NbCuAl (Imma)

This crystal was modelled from TiCuAl (Imma; itself a constructed crystal) by replacing Ti by Nb.

Method
We optimised the atoms and lattice with plane-wave r2SCAN in our DFT code, keeping the symmetry. We then ran the hybrid HSE06 (our DFT code) on the result. For comparison we relaxed it with PBEsol (our DFT code) and the machine-learned potential MACE-MPA-0.

Computing times, on virtual CPUs of a shared AMD EPYC server
Method | k-points | One run
r2SCAN (our DFT code) | 10×10×10 | 86 s on 1 CPU
r2SCAN (VASP) | 10×10×10 | not given
PBEsol (our DFT code) | 10×10×10 | 56 s on 1 CPU
r2SCAN (our DFT code, second run) | 10×10×10 | 42 s on 1 CPU
HSE06 (our DFT code) | 8×8×8 | 1.9 min on 6 CPUs
HSE12s (our DFT code) | 8×8×8 | 76 s on 6 CPUs
MACE-MPA-0 | n/a | under 1 s on 1 CPU
One run is the wall time to compute the 6-atom cell from scratch, at fixed geometry with those k-points, plus any analysis of its bands, orbitals and charges, which differs between methods.

HSE06 tends to make a metal's bands too wide and its moments too large, so a GGA is often nearer to measurement. The density of states is a broadened average over interpolated bands, and can be 20% or more from the value at the Fermi level itself.

Structure
data_NbCuAl
_symmetry_space_group_name_H-M 'Imma'
_symmetry_Int_Tables_number 74
_cell_length_a 4.926
_cell_length_b 5.08
_cell_length_c 6.956
_cell_angle_alpha 90
_cell_angle_beta 90
_cell_angle_gamma 90
loop_
_atom_site_label
_atom_site_fract_x
_atom_site_fract_y
_atom_site_fract_z
Al1 0 0 0
Nb1 0 0.25 0.3723
Cu1 0.25 0.25 0.75

Properties
Property | r2SCAN | HSE06 | PBEsol | MACE-MPA-0
Formation energy (eV/atom) | −0.367 | n/a | −0.320 | −0.329
Volume per atom (Å³) | 14.51 | n/a | 14.28 | 14.72
Bulk modulus (GPa) | n/a | n/a | n/a | 136
Density of states at E_F (states/eV per atom) | 0.48 | 0.39 | 0.51 | n/a
Highest phonon at Γ (cm⁻¹) | n/a | n/a | 502 | 447

It has no band gap in r2SCAN, and the states at the Fermi level are mainly Nb d. It has none in HSE06 or HSE12s either.

Stability
At 0 K, PBEsol finds no imaginary vibration at the zone centre.